Relaxed structures from a DFT study of one Cl2 molecule on free-standing monolayer h-BN with a triangular nine-atom hole (six B and three N) whose 9 rim atoms each carry one H

They can include metastable forms, forms that only their symmetry keeps from distorting, and reference structures, such as a clean host or a free molecule. Many lattices were held, and may come from another functional. Learned potentials proposed many of the starting structures, and made any amorphous part.

A sheet (42 B, 2 Cl, 9 H and 45 N atoms), relaxed in r2SCAN+rVV10:
98
Lattice="14.9898 8.6544 0 -14.9898 8.6544 0 0 0 14" pbc="T T F"
H -11.887 9.827 4.907
H -13.207 7.637 4.966
N -12.359 7.149 5.216
N -11.089 9.333 5.275
B -11.153 7.905 5.401
H 0.459 14.143 5.359
B 2.553 14.405 5.534
N 1.322 13.672 5.588
B -9.956 10.105 5.713
N -9.947 7.205 5.779
N 4.986 2.889 5.934
B -9.963 5.771 5.931
N -8.724 9.384 5.941
N 3.78 13.706 5.85
B -8.718 7.938 5.955
B 1.249 12.293 5.986
B 3.758 12.278 6.044
H -2.517 1.973 6.102
B 3.746 3.624 6.109
B 6.232 3.615 6.09
N 3.739 5.073 6.123
B -7.492 10.111 6.121
N 2.5 11.568 6.084
N -8.731 5.059 6.172
N 1.239 5.091 6.229
N 6.231 5.059 6.197
B 2.491 5.801 6.188
B 4.986 5.79 6.168
N -7.484 7.222 6.169
N 2.489 7.246 6.202
N 4.986 7.233 6.222
B 1.242 7.975 6.235
B 3.74 7.961 6.211
N -6.247 9.393 6.244
N 1.24 9.42 6.217
N 3.741 9.403 6.219
B 2.495 10.131 6.183
N -7.504 11.554 6.152
N 5 11.559 6.205
H -0.008 1.945 6.272
N -2.506 2.965 6.275
N -0.007 2.954 6.278
N 2.491 2.964 6.301
B -1.256 3.649 6.292
B 1.241 3.648 6.277
N -1.252 5.091 6.349
B -7.485 5.78 6.251
B -0.006 5.813 6.289
N -0.006 7.255 6.287
B -6.244 7.951 6.267
B -1.253 7.976 6.336
B 6.232 7.95 6.336
N -1.251 9.421 6.342
B -5.004 10.119 6.329
B 4.993 10.118 6.26
B -0.006 10.154 6.273
N -0.005 11.608 6.263
B -6.263 12.275 6.322
B 6.251 12.275 6.276
N -6.243 5.06 6.411
N 8.719 5.058 6.43
B -4.998 5.792 6.435
B -2.503 5.802 6.399
B 7.472 5.779 6.356
N -4.998 7.234 6.377
N -2.501 7.247 6.38
N 7.471 7.221 6.439
B -3.751 7.962 6.376
N -3.752 9.404 6.361
N 6.235 9.393 6.356
B -2.506 10.133 6.379
N -5.011 11.559 6.382
H 2.502 1.969 6.461
B -6.244 3.616 6.514
B -3.759 3.625 6.482
N -3.751 5.074 6.474
B 7.48 10.111 6.482
N -2.509 11.571 6.466
N 7.491 11.555 6.451
B -3.767 12.28 6.524
B -1.257 12.297 6.538
B 8.707 7.938 6.646
N -4.997 2.89 6.665
B 9.953 5.772 6.655
N 8.711 9.384 6.662
N -3.788 13.709 6.713
N 9.938 7.205 6.81
B 9.945 10.105 6.884
N -1.324 13.684 6.909
B -2.556 14.411 6.997
H -0.461 14.157 7.134
B 11.148 7.908 7.17
N 12.362 7.155 7.318
N 11.082 9.333 7.311
H 13.214 7.639 7.563
H 11.886 9.828 7.663
Cl 1.541 15.413 8.828
Cl 1.872 13.479 9.093

A sheet (42 B, 2 Cl, 9 H and 45 N atoms), relaxed in r2SCAN+rVV10:
98
Lattice="14.9898 8.6544 0 -14.9898 8.6544 0 0 0 14" pbc="T T F"
H -11.857 9.778 4.599
H 1.777 16.266 4.81
N -11.068 9.294 4.996
N 2.631 15.776 5.035
B -11.143 7.872 5.17
H 0.46 14.123 5.238
B -9.941 10.074 5.437
B 2.557 14.381 5.367
H -0.006 1.971 5.491
N -9.937 7.174 5.546
N 1.325 13.652 5.456
N -9.992 11.516 5.644
H -2.52 1.948 5.709
B -8.708 7.909 5.712
N -8.712 9.356 5.69
N 3.788 13.678 5.654
B 5.036 14.396 5.71
N -0.008 2.927 5.815
B 3.757 3.597 5.789
N 3.75 5.045 5.844
B -8.746 12.242 5.827
B 1.258 12.266 5.832
B 3.767 12.25 5.848
N -2.51 2.946 5.855
N 2.49 2.936 5.908
B -1.268 3.631 5.892
B 1.254 3.63 5.892
N 6.241 5.031 5.938
N 1.247 5.065 5.934
B 2.504 5.776 5.923
B 4.999 5.763 5.911
N -7.473 7.194 5.925
B -7.483 10.083 5.879
N -7.494 11.526 5.908
N 2.51 11.541 5.909
N 6.27 13.684 5.935
N -1.246 5.061 6.043
B -7.475 5.751 6.002
B 0.001 5.787 6.011
N 2.5 7.217 5.975
N 4.997 7.204 5.985
B -6.235 7.923 6.027
B 1.253 7.947 6.023
B 3.751 7.933 5.989
N -6.238 9.366 6.011
N 1.251 9.391 6.031
N 3.752 9.374 6.012
B 2.506 10.103 5.996
B 5.004 10.09 6.041
N 5.011 11.53 5.988
B 6.263 12.246 6.04
H 2.484 1.942 6.08
B -3.753 3.599 6.139
N -6.232 5.031 6.143
B -2.498 5.776 6.12
B 7.484 5.751 6.107
N -4.988 7.207 6.134
N -2.492 7.219 6.142
N 0.003 7.225 6.058
B -3.743 7.935 6.145
B -1.244 7.948 6.118
B 6.244 7.922 6.096
N -3.743 9.376 6.145
N -1.241 9.391 6.148
N 6.248 9.364 6.12
B -4.995 10.091 6.107
B 0.005 10.125 6.096
N 0.006 11.577 6.104
B -6.253 12.247 6.089
N -3.742 5.046 6.173
B -4.99 5.764 6.165
N 7.483 7.193 6.189
B -2.497 10.103 6.181
B 7.495 10.082 6.228
N -5.003 11.53 6.163
N 7.505 11.525 6.196
B 8.758 12.241 6.237
N -6.261 13.684 6.19
N -2.501 11.54 6.277
B -3.759 12.251 6.317
B 8.722 7.911 6.387
N 8.729 9.357 6.391
N 10.008 11.515 6.354
B -1.25 12.264 6.372
B -5.026 14.399 6.419
N -3.78 13.679 6.498
N 9.951 7.179 6.556
B 9.969 10.078 6.584
N -1.32 13.647 6.75
B -2.551 14.383 6.796
B 11.166 7.884 6.901
N 11.114 9.315 6.996
H -0.463 14.121 6.993
N -2.618 15.786 7.082
H 11.932 9.803 7.33
H -1.774 16.273 7.347
Cl -0.086 1.376 7.905
Cl 14.838 8.635 9.401

A sheet (42 B, 2 Cl, 9 H and 45 N atoms), relaxed in r2SCAN+rVV10:
98
Lattice="14.9898 8.6544 0 -14.9898 8.6544 0 0 0 14" pbc="T T F"
H -11.898 9.801 4.87
H 1.765 16.274 4.973
N -11.097 9.307 5.234
N 2.616 15.784 5.208
H 0.455 14.117 5.329
B -11.161 7.881 5.367
B 2.547 14.382 5.508
N 1.317 13.648 5.567
N -9.952 7.178 5.725
B -9.961 10.078 5.666
N 3.776 13.679 5.8
B -8.722 7.91 5.894
N -8.728 9.356 5.887
N -10.008 11.515 5.89
B 1.247 12.263 5.945
B 5.024 14.398 5.87
H -2.516 1.947 5.982
N 2.498 11.54 6.036
B -8.761 12.241 6.042
B 3.755 12.25 5.987
B 3.743 3.597 6.066
N 3.736 5.045 6.076
N 6.227 5.03 6.147
B 2.488 5.773 6.135
B 4.983 5.762 6.118
N -7.486 7.194 6.094
N 2.486 7.218 6.149
B -7.496 10.082 6.064
B 2.492 10.102 6.13
N -7.508 11.526 6.101
N 4.998 11.53 6.135
N 6.257 13.684 6.094
H -0.01 1.917 6.214
N -2.509 2.939 6.158
N -0.01 2.926 6.194
B -1.258 3.621 6.195
B 1.237 3.62 6.218
N 1.236 5.063 6.171
B -7.487 5.751 6.169
B -0.009 5.785 6.217
N -0.009 7.227 6.221
N 4.983 7.205 6.167
B -6.246 7.922 6.192
B 1.239 7.947 6.178
B 3.736 7.933 6.157
N -6.251 9.365 6.177
N 1.238 9.391 6.162
N 3.739 9.375 6.162
B -0.008 10.124 6.216
B 4.99 10.09 6.195
N -0.008 11.577 6.21
B 6.249 12.246 6.197
N 2.489 2.937 6.263
N -6.245 5.031 6.318
N -1.255 5.063 6.26
B -5 5.762 6.343
B -2.506 5.774 6.308
B 7.469 5.751 6.3
N -5 7.205 6.295
N -2.504 7.218 6.3
B -3.754 7.933 6.298
B -1.256 7.947 6.265
B 6.228 7.922 6.275
N -3.756 9.375 6.29
N -1.255 9.392 6.276
N 6.233 9.365 6.288
B -5.007 10.09 6.263
B -2.509 10.103 6.312
N -5.015 11.53 6.323
B -6.267 12.246 6.267
H 2.491 1.941 6.409
B -3.76 3.597 6.374
N -3.753 5.045 6.376
N 7.467 7.193 6.378
B 7.479 10.083 6.403
N -2.513 11.541 6.401
N 7.49 11.526 6.365
B 8.744 12.241 6.418
N -6.275 13.684 6.373
B -3.771 12.25 6.461
B -1.261 12.265 6.475
B 9.949 5.743 6.588
B 8.704 7.911 6.574
N 8.711 9.357 6.578
N 9.992 11.516 6.559
N -3.792 13.679 6.645
N 9.935 7.177 6.735
B 9.947 10.079 6.782
N -1.328 13.654 6.837
B -2.558 14.385 6.905
B 11.151 7.885 7.06
H -0.466 14.126 7.065
N 11.09 9.309 7.195
N -2.62 15.791 7.184
H -1.758 16.291 7.338
H 11.901 9.802 7.535
Cl 1.332 1.174 8.927
Cl 14.609 8.839 9.13

A sheet (42 B, 9 H and 45 N atoms), relaxed in r2SCAN+rVV10:
96
Lattice="14.9898 8.6544 0 -14.9898 8.6544 0 0 0 14" pbc="T T F"
H -11.891 9.803 5.63
H 1.779 16.271 5.72
N -11.085 9.307 5.98
N 2.629 15.782 5.959
B -11.148 7.881 6.112
H 0.463 14.122 6.122
B 2.558 14.383 6.273
B -9.947 10.079 6.405
N 1.327 13.653 6.351
N -9.937 7.178 6.467
B -9.952 5.744 6.621
B -8.707 7.911 6.633
N -8.712 9.357 6.621
N -9.994 11.516 6.628
N 3.789 13.681 6.56
B 1.259 12.267 6.727
H -2.5 1.943 6.818
B 3.757 3.597 6.814
N 3.75 5.046 6.82
N -7.471 7.194 6.839
B -7.481 10.084 6.797
N -7.492 11.527 6.83
N 2.51 11.543 6.808
B -8.747 12.243 6.773
B 3.768 12.252 6.751
N 6.271 13.685 6.847
N 6.242 5.032 6.876
N 1.251 5.063 6.944
B -7.472 5.752 6.922
B 2.502 5.774 6.894
B 4.997 5.764 6.854
N 2.5 7.219 6.909
N 4.996 7.207 6.908
B -6.232 7.923 6.939
B 1.253 7.948 6.948
B 3.75 7.934 6.911
N -6.236 9.366 6.917
N 1.251 9.393 6.937
N 3.752 9.376 6.923
B 2.505 10.104 6.9
N 5.011 11.531 6.893
H 0.006 1.917 7.013
N -2.492 2.937 6.985
N 0.006 2.925 7.012
N 2.506 2.938 7.027
B -1.242 3.62 7.01
B 1.255 3.62 7.003
B 0.006 5.786 6.999
B 7.483 5.752 7.034
N 0.005 7.228 6.997
B -1.242 7.948 7.041
B 6.242 7.923 7.017
N -3.741 9.376 7.048
N 6.246 9.366 7.038
B -4.993 10.092 7.009
B 0.005 10.126 6.996
B 5.003 10.092 6.952
N 0.005 11.58 6.997
B -6.252 12.248 7.001
B 6.263 12.247 6.954
N -6.231 5.032 7.084
N -1.24 5.064 7.056
B -4.987 5.763 7.113
B -2.492 5.774 7.095
N -4.986 7.206 7.054
N -2.49 7.219 7.075
N 7.482 7.195 7.116
B -3.74 7.934 7.062
N -1.241 9.393 7.052
B -2.495 10.104 7.08
N -5.001 11.532 7.066
N 7.503 11.527 7.125
N -6.261 13.686 7.109
H 2.516 1.944 7.196
B -3.747 3.597 7.176
N -3.74 5.046 7.163
B 7.491 10.084 7.16
N -2.501 11.542 7.172
B 8.757 12.242 7.19
B -3.759 12.252 7.219
B 8.716 7.911 7.328
N 8.722 9.357 7.342
B -1.25 12.266 7.263
B -5.029 14.399 7.344
N 10.003 11.516 7.35
N -3.78 13.68 7.412
N 9.945 7.177 7.501
B 9.954 10.078 7.572
N -1.32 13.652 7.641
B -2.552 14.382 7.711
B 11.152 7.88 7.87
H -0.458 14.12 7.877
N 11.087 9.305 8.009
N -2.626 15.78 8.03
H -1.777 16.268 8.277
H 11.888 9.799 8.37
